Relaxed structures: P-3m1 Co2AlSi2(0001) on Fm-3m Au(111)

4 cells of Co2AlSi2(0001) on 7 of Au(111), with [2-1-10] along [2-31]; the film is strained by −1.0% and −1.0% in the plane and +0.7% along its normal. The learned potential PET-MAD placed the film on the substrate, for up to three pairs of terminations. DFT then relaxed up to 6 Å on each side of the interface, with the rest of the substrate held and the rest of the film rigid, and the same atoms of each slab alone.

The interface (12 Al, 35 Au, 24 Co and 24 Si atoms), relaxed in r2SCAN+rVV10:
95
Lattice="-1.4537 7.5535 0 -5.8147 -5.0357 0 0 0 38.4" pbc="T T F"
Au -5.813 -3.36 7.324
Au -4.359 -0.842 7.324
Au -1.452 -0.842 7.324
Au -5.813 1.676 7.324
Au -2.906 1.676 7.324
Au -4.359 4.194 7.324
Au -1.452 4.194 7.324
Au -4.361 -2.522 9.752
Au -5.814 -0.004 9.752
Au -2.907 -0.004 9.752
Au -4.361 2.514 9.752
Au -1.454 2.514 9.752
Au -2.907 5.032 9.752
Au -1.453 7.55 9.752
Au -5.815 -1.679 12.123
Au -2.907 -1.679 12.123
Au -4.361 0.839 12.123
Au -1.454 0.839 12.123
Au -5.815 3.357 12.123
Au -2.907 3.357 12.123
Au -1.454 5.875 12.123
Au -1.461 -0.831 14.418
Au -5.81 -3.311 14.47
Au -4.388 -0.837 14.471
Au -5.776 1.667 14.533
Au -4.404 4.18 14.541
Au -1.432 4.189 14.475
Au -2.904 1.732 14.551
Au -0.048 0.103 16.726
Au -2.822 5.043 16.74
Au -2.986 -0.07 16.759
Au -4.304 -2.454 17.015
Au -5.911 0.087 17.004
Au -1.471 2.431 17.013
Au -4.373 2.549 17.064
Si -5.85 -1.621 18.829
Si -2.959 1.035 18.85
Si -6.451 2.115 18.86
Si -3.763 4.596 18.855
Co -3.671 -1.192 19.543
Co -0.751 1.319 19.554
Co -1.486 5.089 19.555
Co -4.393 2.58 19.733
Al -1.486 -0.779 20.304
Al -4.402 -3.283 20.406
Al -5.123 0.466 20.409
Al -2.197 3.003 20.412
Co -5.844 -1.617 21.125
Co -2.926 0.876 21.128
Co -6.601 2.162 21.131
Co -3.652 4.702 21.13
Si -3.647 -1.197 21.961
Si -0.768 1.305 21.962
Si -4.394 2.58 22
Si -1.494 5.114 21.962
Si -5.848 -1.619 23.374
Si -2.935 0.891 23.378
Si -6.585 2.157 23.38
Si -3.665 4.686 23.379
Co -3.668 -1.197 24.226
Co -0.76 1.321 24.226
Co -4.395 2.58 24.226
Co -1.487 5.098 24.226
Al -4.394 -3.295 24.978
Al -1.487 -0.777 24.978
Al -5.121 0.481 24.978
Al -2.214 2.999 24.978
Co -5.848 -1.617 25.73
Co -2.941 0.901 25.73
Co -6.575 2.16 25.73
Co -3.668 4.678 25.73
Si -3.668 -1.195 26.567
Si -0.761 1.322 26.567
Si -4.395 2.581 26.567
Si -1.488 5.099 26.567
Si -5.85 -1.611 28.002
Si -2.942 0.907 28.002
Si -6.577 2.166 28.002
Si -3.669 4.684 28.002
Co -3.668 -1.19 28.799
Co -0.761 1.328 28.799
Co -4.395 2.587 28.799
Co -1.488 5.105 28.799
Al -4.396 -3.288 29.671
Al -1.488 -0.771 29.671
Al -5.122 0.488 29.671
Al -2.215 3.006 29.671
Co -5.848 -1.61 30.358
Co -2.94 0.908 30.358
Co -6.574 2.167 30.358
Co -3.667 4.685 30.358
Si -3.669 -1.191 31.104
Si -0.762 1.327 31.104
Si -4.396 2.586 31.104
Si -1.489 5.103 31.104

The strained slab of P-3m1 Co2AlSi2(0001) alone (12 Al, 24 Co and 24 Si atoms), relaxed in r2SCAN+rVV10:
60
Lattice="-1.4537 7.5535 0 -5.8147 -5.0357 0 0 0 25.6" pbc="T T F"
Si -5.857 -1.593 6.65
Si -2.949 0.925 6.65
Si -6.583 2.184 6.65
Si -3.676 4.702 6.65
Co -3.677 -1.174 7.403
Co -0.769 1.343 7.403
Co -4.404 2.602 7.403
Co -1.496 5.12 7.403
Al -4.403 -3.272 8.11
Al -1.496 -0.754 8.11
Al -5.13 0.505 8.11
Al -2.223 3.023 8.11
Co -5.857 -1.593 8.96
Co -2.95 0.925 8.96
Co -6.584 2.184 8.96
Co -3.677 4.702 8.96
Si -3.677 -1.174 9.775
Si -0.769 1.344 9.775
Si -4.403 2.603 9.775
Si -1.496 5.121 9.775
Si -5.858 -1.595 11.194
Si -2.951 0.922 11.194
Si -6.585 2.181 11.194
Si -3.678 4.699 11.194
Co -3.678 -1.175 12.048
Co -0.771 1.343 12.048
Co -4.405 2.602 12.048
Co -1.497 5.12 12.048
Al -4.404 -3.273 12.8
Al -1.497 -0.756 12.8
Al -5.131 0.503 12.8
Al -2.224 3.021 12.8
Co -5.858 -1.595 13.552
Co -2.951 0.923 13.552
Co -6.585 2.182 13.552
Co -3.678 4.7 13.552
Si -3.679 -1.174 14.389
Si -0.771 1.344 14.389
Si -4.405 2.603 14.389
Si -1.498 5.121 14.389
Si -5.86 -1.589 15.824
Si -2.953 0.929 15.824
Si -6.587 2.188 15.824
Si -3.679 4.706 15.824
Co -3.679 -1.168 16.621
Co -0.771 1.35 16.621
Co -4.405 2.609 16.621
Co -1.498 5.126 16.621
Al -4.406 -3.267 17.493
Al -1.498 -0.749 17.493
Al -5.133 0.51 17.493
Al -2.225 3.028 17.493
Co -5.858 -1.588 18.18
Co -2.95 0.93 18.18
Co -6.585 2.188 18.18
Co -3.677 4.706 18.18
Si -3.679 -1.169 18.926
Si -0.772 1.348 18.926
Si -4.406 2.607 18.926
Si -1.499 5.125 18.926
